Relaxed crystal structures

LaMn3Ga4O12 (Im-3), relaxed in r2SCAN+U:
{"group": "Im-3", "cell": {"a": 7.415}, "sites": [["La", "2a", 0, 0, 0], ["Mn", "6b", 0, 0.5, 0.5], ["Ga", "8c", 0.25, 0.25, 0.25], ["O", "24g", 0, 0.1767, 0.3096]]}

NdCu3Ga4O12 (Im-3), relaxed in r2SCAN+U:
{"group": "Im-3", "cell": {"a": 7.329}, "sites": [["Nd", "2a", 0, 0, 0], ["Cu", "6b", 0, 0.5, 0.5], ["Ga", "8c", 0.25, 0.25, 0.25], ["O", "24g", 0, 0.1695, 0.3105]]}

LaMn3Fe4O12 (Im-3), relaxed in r2SCAN+U:
{"group": "Im-3", "cell": {"a": 7.494}, "sites": [["La", "2a", 0, 0, 0], ["Mn", "6b", 0, 0.5, 0.5], ["Fe", "8c", 0.25, 0.25, 0.25], ["O", "24g", 0, 0.1733, 0.3107]]}
